Relaxed structures from a DFT study of Al at the coincidence interface of Mo(110) with N-terminated TiN(111)

They can include metastable forms and reference structures, such as a clean host or a free molecule. Learned potentials proposed many of the starting structures, and made any amorphous part.

A slab (AlMo82N52Ti39), relaxed in r2SCAN with the first 40 atoms held:
174
Lattice="7.2762 2.5725 0 -1.819 12.8626 0 0 0 32.88" pbc="T T F"
Ti 1.447 0.794 12.41
Ti 2.827 3.326 12.444
Ti 5.783 3.336 12.438
Ti 1.125 11.125 12.406
Ti 4.052 11.103 12.439
Ti 2.544 13.684 12.387
Ti 5.472 13.695 12.376
Ti -0.108 3.313 12.483
Ti 4.223 5.902 12.506
Ti -0.28 8.522 12.495
Ti 5.615 8.504 12.55
Ti 1.272 5.947 12.568
Ti 2.655 8.497 12.605
N 1.364 2.379 13.618
N 4.292 2.438 13.577
N 1.12 12.862 13.637
N 5.439 15.36 13.578
N 2.763 4.922 13.72
N 5.657 4.893 13.733
N -0.326 10.363 13.742
N 4.077 12.933 13.737
N -0.099 4.889 13.768
N 4.308 7.502 13.803
N 2.532 10.395 13.789
N 5.403 10.395 13.829
N 1.118 7.726 13.937
Mo 1.327 3.854 15.044
Mo 4.039 3.883 15.068
Mo 5.771 6.43 15.09
Mo 2.882 6.502 15.072
Mo 1.113 11.383 15.127
Mo 5.624 13.909 15.115
Mo 2.06 1.147 15.241
Mo 6.667 3.719 15.226
Mo -0.511 8.806 15.199
Mo 3.935 11.397 15.161
Mo 2.918 13.994 15.183
Mo 0.17 6.25 15.302
Mo 4.79 8.903 15.285
Mo 2.164 9.014 15.379
N 1.363 2.517 6.519
N 4.303 2.508 6.507
N 5.698 5.094 6.538
N -0.303 10.194 6.533
N 1.09 12.778 6.503
N 4.032 12.771 6.515
N 5.425 15.36 6.5
N -0.176 5.085 6.577
N 2.76 5.092 6.558
N 1.231 7.635 6.587
N 4.165 7.645 6.587
N 2.636 10.193 6.555
N 5.572 10.198 6.574
Ti -0.104 1.63 7.282
Ti 2.834 1.625 7.273
Ti 1.299 4.21 7.33
Ti 4.235 4.208 7.303
Ti 1.163 9.346 7.35
Ti -0.384 11.911 7.28
Ti 2.557 11.912 7.297
Ti 5.499 11.915 7.321
Ti 3.953 14.485 7.273
Ti -0.235 6.782 7.384
Ti 2.702 6.784 7.379
Ti 5.639 6.787 7.36
Ti 4.104 9.35 7.372
N 1.432 0.797 8.807
N 2.82 3.378 8.849
N 5.766 3.375 8.822
N 1.159 11.055 8.845
N 2.554 13.647 8.806
N 5.497 13.635 8.82
N -0.118 3.372 8.877
N 1.287 5.933 8.917
N 4.218 5.938 8.901
N -0.246 8.485 8.899
N 2.691 8.492 8.92
N 5.625 8.498 8.921
N 4.093 11.053 8.873
Ti 1.372 2.464 9.946
Ti 5.439 15.339 9.949
Ti 4.321 2.474 9.951
Ti 5.705 5.048 9.968
Ti 2.76 5.056 10.001
Ti -0.304 10.201 9.984
Ti 2.641 10.196 10.017
Ti 5.59 10.205 10.049
Ti 1.106 12.769 9.954
Ti 4.034 12.773 9.964
Ti -0.167 5.067 10.06
Ti 1.248 7.635 10.095
Ti 4.176 7.643 10.089
N -0.066 1.634 11.196
N 2.874 1.64 11.173
N 4.272 4.204 11.227
N -0.345 11.934 11.176
N 2.589 11.936 11.207
N 5.525 11.935 11.242
N 3.993 14.505 11.169
N 1.329 4.203 11.272
N -0.212 6.778 11.333
N 2.728 6.773 11.337
N 5.67 6.769 11.3
N 1.194 9.359 11.295
N 4.12 9.353 11.329
Mo 2.982 2.509 17.34
Mo 5.729 2.489 17.337
Mo 0.258 2.513 17.375
Mo 2.099 5.075 17.386
Mo 4.809 5.091 17.384
Mo -0.623 12.758 17.376
Mo 2.093 12.763 17.404
Mo 4.815 12.76 17.419
Mo -0.645 5.048 17.47
Mo 1.178 7.623 17.494
Mo 3.91 7.618 17.482
Mo 0.252 10.21 17.45
Mo 2.998 10.227 17.518
Mo 5.72 10.216 17.491
Mo 2.083 1.207 19.623
Mo 1.203 3.772 19.638
Mo 3.922 3.771 19.618
Mo 6.641 3.782 19.622
Mo 2.978 14.072 19.644
Mo 0.275 6.338 19.686
Mo 3.009 6.341 19.671
Mo 5.74 6.339 19.66
Mo -0.658 8.914 19.68
Mo 2.078 8.927 19.687
Mo 4.814 8.912 19.696
Mo -1.579 11.502 19.65
Mo 1.145 11.499 19.661
Mo 3.883 11.505 19.675
Mo 0.264 2.486 21.859
Mo 2.989 2.5 21.878
Mo 5.715 2.486 21.88
Mo 2.097 5.043 21.885
Mo -0.638 5.056 21.873
Mo 4.822 5.059 21.872
Mo 1.176 7.625 21.899
Mo 3.901 7.632 21.894
Mo 0.262 10.22 21.881
Mo 2.992 10.201 21.893
Mo 5.716 10.219 21.897
Mo -0.651 12.792 21.86
Mo 2.087 12.808 21.874
Mo 4.814 12.792 21.885
Mo 1.153 11.489 24.05
Mo 2.113 1.203 24.083
Mo 1.169 3.802 24.13
Mo 3.953 3.765 24.12
Mo 6.649 3.788 24.061
Mo 3.005 6.339 24.137
Mo 5.735 6.341 24.122
Mo 0.274 6.357 24.108
Mo -0.675 8.919 24.113
Mo -1.574 11.534 24.13
Mo 3.855 11.514 24.131
Mo 3 14.065 24.139
Mo 2.048 8.915 24.158
Mo 4.825 8.892 24.156
Mo 0.407 2.382 26.219
Mo 3.097 2.571 26.165
Mo 2.192 5.004 26.22
Mo 4.926 5.157 26.233
Mo 3.868 7.664 26.242
Mo 2.885 10.197 26.193
Mo 5.663 10.226 26.219
Mo 4.745 12.67 26.216
Mo 1.105 7.576 26.253
Mo 0.147 10.24 26.253
Al -0.611 5.021 26.438
Mo 0.579 12.729 26.381
Mo 5.359 15.352 26.427

A slab (AlMo82N52Ti39), relaxed in r2SCAN with the first 40 atoms held:
174
Lattice="7.2762 2.5725 0 -1.819 12.8626 0 0 0 32.88" pbc="T T F"
Ti 1.447 0.794 12.41
Ti 2.827 3.326 12.444
Ti 5.783 3.336 12.438
Ti 1.125 11.125 12.406
Ti 4.052 11.103 12.439
Ti 2.544 13.684 12.387
Ti 5.472 13.695 12.376
Ti -0.108 3.313 12.483
Ti 4.223 5.902 12.506
Ti -0.28 8.522 12.495
Ti 5.615 8.504 12.55
Ti 1.272 5.947 12.568
Ti 2.655 8.497 12.605
N 1.364 2.379 13.618
N 4.292 2.438 13.577
N 1.12 12.862 13.637
N 5.439 15.36 13.578
N 2.763 4.922 13.72
N 5.657 4.893 13.733
N -0.326 10.363 13.742
N 4.077 12.933 13.737
N -0.099 4.889 13.768
N 4.308 7.502 13.803
N 2.532 10.395 13.789
N 5.403 10.395 13.829
N 1.118 7.726 13.937
Mo 1.327 3.854 15.044
Mo 4.039 3.883 15.068
Mo 5.771 6.43 15.09
Mo 2.882 6.502 15.072
Mo 1.113 11.383 15.127
Mo 5.624 13.909 15.115
Mo 2.06 1.147 15.241
Mo 6.667 3.719 15.226
Mo -0.511 8.806 15.199
Mo 3.935 11.397 15.161
Mo 2.918 13.994 15.183
Mo 0.17 6.25 15.302
Mo 4.79 8.903 15.285
Mo 2.164 9.014 15.379
N 1.362 2.517 6.518
N 4.303 2.508 6.506
N 5.698 5.095 6.538
N -0.303 10.194 6.533
N 1.09 12.778 6.502
N 4.032 12.771 6.515
N 5.424 15.36 6.5
N -0.177 5.085 6.577
N 2.76 5.092 6.557
N 1.23 7.635 6.587
N 4.164 7.646 6.587
N 2.635 10.194 6.555
N 5.572 10.198 6.574
Ti -0.105 1.63 7.282
Ti 2.833 1.625 7.273
Ti 1.299 4.21 7.33
Ti 4.235 4.208 7.303
Ti 1.163 9.346 7.35
Ti -0.385 11.912 7.279
Ti 2.556 11.912 7.297
Ti 5.498 11.915 7.321
Ti 3.952 14.485 7.273
Ti -0.235 6.782 7.384
Ti 2.702 6.784 7.378
Ti 5.639 6.787 7.359
Ti 4.103 9.35 7.372
N 1.431 0.797 8.807
N 2.819 3.379 8.849
N 5.766 3.376 8.823
N 1.158 11.055 8.846
N 2.553 13.648 8.806
N 5.496 13.635 8.82
N -0.117 3.373 8.877
N 1.288 5.934 8.917
N 4.218 5.938 8.902
N -0.246 8.486 8.899
N 2.691 8.492 8.92
N 5.625 8.498 8.921
N 4.093 11.053 8.874
Ti 1.372 2.464 9.946
Ti 5.439 15.339 9.949
Ti 4.322 2.474 9.951
Ti 5.705 5.048 9.969
Ti 2.76 5.055 10
Ti -0.303 10.2 9.984
Ti 2.642 10.196 10.017
Ti 5.591 10.205 10.05
Ti 1.106 12.768 9.954
Ti 4.035 12.773 9.965
Ti -0.168 5.066 10.06
Ti 1.248 7.634 10.095
Ti 4.177 7.643 10.088
N -0.066 1.634 11.197
N 2.874 1.641 11.174
N 4.272 4.204 11.227
N -0.345 11.935 11.177
N 2.589 11.936 11.207
N 5.526 11.935 11.243
N 3.993 14.505 11.169
N 1.329 4.204 11.272
N -0.211 6.778 11.333
N 2.729 6.773 11.338
N 5.67 6.769 11.3
N 1.194 9.359 11.295
N 4.119 9.354 11.33
Mo 2.986 2.506 17.34
Mo 5.733 2.489 17.343
Mo 0.264 2.51 17.377
Mo 2.103 5.071 17.389
Mo 4.811 5.09 17.382
Mo -0.622 12.755 17.374
Mo 2.095 12.762 17.411
Mo 4.818 12.759 17.419
Mo -0.64 5.044 17.467
Mo 1.183 7.622 17.497
Mo 3.916 7.615 17.48
Mo 0.257 10.206 17.456
Mo 3.001 10.228 17.512
Mo 5.721 10.211 17.491
Mo 2.085 1.206 19.63
Mo 1.208 3.765 19.639
Mo 3.929 3.766 19.622
Mo 6.644 3.767 19.619
Mo -1.576 11.502 19.647
Mo 2.983 14.066 19.637
Mo 0.28 6.334 19.679
Mo 3.017 6.333 19.67
Mo 5.751 6.33 19.661
Mo -0.648 8.921 19.678
Mo 2.089 8.912 19.692
Mo 4.824 8.918 19.687
Mo 1.151 11.497 19.656
Mo 3.888 11.503 19.678
Mo 0.28 2.473 21.887
Mo 3.008 2.486 21.876
Mo 5.728 2.498 21.9
Mo 2.106 5.044 21.864
Mo 4.836 5.046 21.873
Mo -0.627 5.052 21.878
Mo 1.183 7.629 21.882
Mo 3.918 7.62 21.889
Mo 0.262 10.215 21.882
Mo 2.994 10.206 21.893
Mo 5.729 10.197 21.895
Mo -0.641 12.782 21.874
Mo 2.089 12.798 21.887
Mo 4.812 12.784 21.876
Mo 2.1 1.195 24.124
Mo 1.189 3.763 24.091
Mo 3.919 3.778 24.146
Mo 6.648 3.771 24.133
Mo 0.297 6.326 24.15
Mo 5.744 6.34 24.124
Mo 3.017 6.353 24.083
Mo -0.642 8.919 24.103
Mo 2.089 8.91 24.128
Mo 4.817 8.91 24.129
Mo -1.569 11.508 24.134
Mo 1.181 11.488 24.123
Mo 3.908 11.489 24.125
Mo 3.012 14.064 24.119
Mo 3.031 2.42 26.165
Mo 0.39 2.601 26.205
Mo -0.657 5.103 26.233
Mo 4.921 5.093 26.164
Mo 3.904 7.552 26.245
Mo 1.119 7.66 26.23
Mo 0.242 10.206 26.245
Mo 2.982 10.157 26.247
Mo 2.043 12.709 26.205
Mo 4.838 12.704 26.22
Mo -0.615 12.77 26.203
Mo 5.678 10.217 26.255
Al 2.137 5.068 26.399

A slab (Mo83N52Ti39), relaxed in r2SCAN with the first 40 atoms held:
174
Lattice="7.2762 2.5725 0 -1.819 12.8626 0 0 0 32.88" pbc="T T F"
Ti 1.447 0.794 12.41
Ti 2.827 3.326 12.444
Ti 5.783 3.336 12.438
Ti 1.125 11.125 12.406
Ti 4.052 11.103 12.439
Ti 2.544 13.684 12.387
Ti 5.472 13.695 12.376
Ti -0.108 3.313 12.483
Ti 4.223 5.902 12.506
Ti -0.28 8.522 12.495
Ti 5.615 8.504 12.55
Ti 1.272 5.947 12.568
Ti 2.655 8.497 12.605
N 1.364 2.379 13.618
N 4.292 2.438 13.577
N 1.12 12.862 13.637
N 5.439 15.36 13.578
N 2.763 4.922 13.72
N 5.657 4.893 13.733
N -0.326 10.363 13.742
N 4.077 12.933 13.737
N -0.099 4.889 13.768
N 4.308 7.502 13.803
N 2.532 10.395 13.789
N 5.403 10.395 13.829
N 1.118 7.726 13.937
Mo 1.327 3.854 15.044
Mo 4.039 3.883 15.068
Mo 5.771 6.43 15.09
Mo 2.882 6.502 15.072
Mo 1.113 11.383 15.127
Mo 5.624 13.909 15.115
Mo 2.06 1.147 15.241
Mo 6.667 3.719 15.226
Mo -0.511 8.806 15.199
Mo 3.935 11.397 15.161
Mo 2.918 13.994 15.183
Mo 0.17 6.25 15.302
Mo 4.79 8.903 15.285
Mo 2.164 9.014 15.379
N 1.363 2.516 6.519
N 4.303 2.508 6.507
N 5.698 5.094 6.538
N -0.303 10.194 6.533
N 1.09 12.778 6.503
N 4.032 12.771 6.515
N 5.425 15.36 6.5
N -0.176 5.085 6.577
N 2.76 5.092 6.558
N 1.231 7.635 6.588
N 4.165 7.645 6.587
N 2.636 10.193 6.556
N 5.572 10.198 6.574
Ti -0.105 1.63 7.283
Ti 2.834 1.625 7.273
Ti 1.299 4.21 7.331
Ti 4.235 4.208 7.304
Ti -0.384 11.911 7.28
Ti 2.557 11.912 7.297
Ti 5.498 11.915 7.321
Ti 3.952 14.485 7.274
Ti -0.235 6.782 7.385
Ti 2.702 6.784 7.379
Ti 5.639 6.787 7.36
Ti 1.163 9.346 7.35
Ti 4.104 9.349 7.372
N 1.431 0.797 8.807
N 2.82 3.378 8.849
N 5.766 3.375 8.823
N 1.159 11.055 8.845
N 2.554 13.647 8.806
N 5.497 13.635 8.82
N -0.118 3.372 8.877
N 1.287 5.933 8.917
N 4.218 5.938 8.902
N -0.246 8.485 8.899
N 2.691 8.492 8.92
N 5.624 8.498 8.921
N 4.093 11.053 8.873
Ti 1.372 2.464 9.946
Ti 5.439 15.339 9.95
Ti 4.321 2.475 9.951
Ti 5.705 5.049 9.968
Ti 2.76 5.055 10.001
Ti -0.304 10.201 9.984
Ti 2.641 10.196 10.017
Ti 5.59 10.205 10.05
Ti 1.106 12.769 9.954
Ti 4.034 12.773 9.964
Ti -0.167 5.067 10.06
Ti 1.249 7.635 10.095
Ti 4.177 7.643 10.088
N -0.066 1.634 11.197
N 2.874 1.64 11.173
N 4.273 4.203 11.226
N -0.345 11.935 11.176
N 2.589 11.936 11.207
N 5.525 11.936 11.242
N 3.993 14.505 11.169
N 1.329 4.204 11.272
N -0.211 6.778 11.333
N 2.729 6.773 11.337
N 5.67 6.769 11.3
N 1.194 9.359 11.295
N 4.12 9.353 11.33
Mo 2.981 2.507 17.34
Mo 5.728 2.49 17.341
Mo 0.26 2.512 17.376
Mo 2.097 5.073 17.389
Mo 4.807 5.091 17.383
Mo -0.626 12.757 17.376
Mo 2.091 12.761 17.408
Mo 4.813 12.761 17.42
Mo -0.648 5.047 17.469
Mo 1.176 7.624 17.497
Mo 3.909 7.616 17.481
Mo 0.252 10.208 17.455
Mo 2.997 10.228 17.516
Mo 5.716 10.214 17.49
Mo 2.078 1.207 19.629
Mo 1.196 3.768 19.636
Mo 3.919 3.77 19.623
Mo 6.637 3.773 19.625
Mo -1.584 11.503 19.645
Mo 2.974 14.07 19.64
Mo 0.271 6.338 19.679
Mo 3.006 6.336 19.667
Mo 5.742 6.332 19.658
Mo -0.659 8.921 19.68
Mo 2.078 8.919 19.69
Mo 4.813 8.914 19.698
Mo 1.141 11.499 19.658
Mo 3.879 11.504 19.678
Mo 0.261 2.474 21.884
Mo 2.989 2.49 21.876
Mo 5.716 2.493 21.886
Mo 2.091 5.047 21.877
Mo -0.637 5.051 21.889
Mo 4.817 5.052 21.874
Mo 1.174 7.63 21.889
Mo 3.907 7.626 21.887
Mo 0.253 10.22 21.887
Mo 2.982 10.213 21.895
Mo 5.717 10.209 21.891
Mo -0.654 12.785 21.879
Mo 2.077 12.801 21.889
Mo 4.8 12.789 21.883
Mo 2.078 1.204 24.119
Mo 1.175 3.768 24.119
Mo 3.925 3.756 24.13
Mo 6.627 3.77 24.127
Mo 0.258 6.35 24.13
Mo 2.991 6.339 24.113
Mo 5.721 6.342 24.132
Mo -0.649 8.925 24.115
Mo 2.085 8.913 24.132
Mo 4.81 8.918 24.131
Mo -1.587 11.513 24.131
Mo 1.163 11.499 24.122
Mo 3.895 11.497 24.134
Mo 2.986 14.072 24.127
Mo 0.326 2.521 26.209
Mo 2.955 2.492 26.214
Mo -0.624 5.071 26.248
Mo 2.119 5.07 26.239
Mo 4.795 5.116 26.221
Mo 1.172 7.634 26.241
Mo 0.223 10.199 26.239
Mo 2.963 10.195 26.247
Mo 2.011 12.747 26.211
Mo 4.82 12.722 26.221
Mo -0.619 12.773 26.214
Mo 3.932 7.612 26.254
Mo 5.686 10.227 26.252
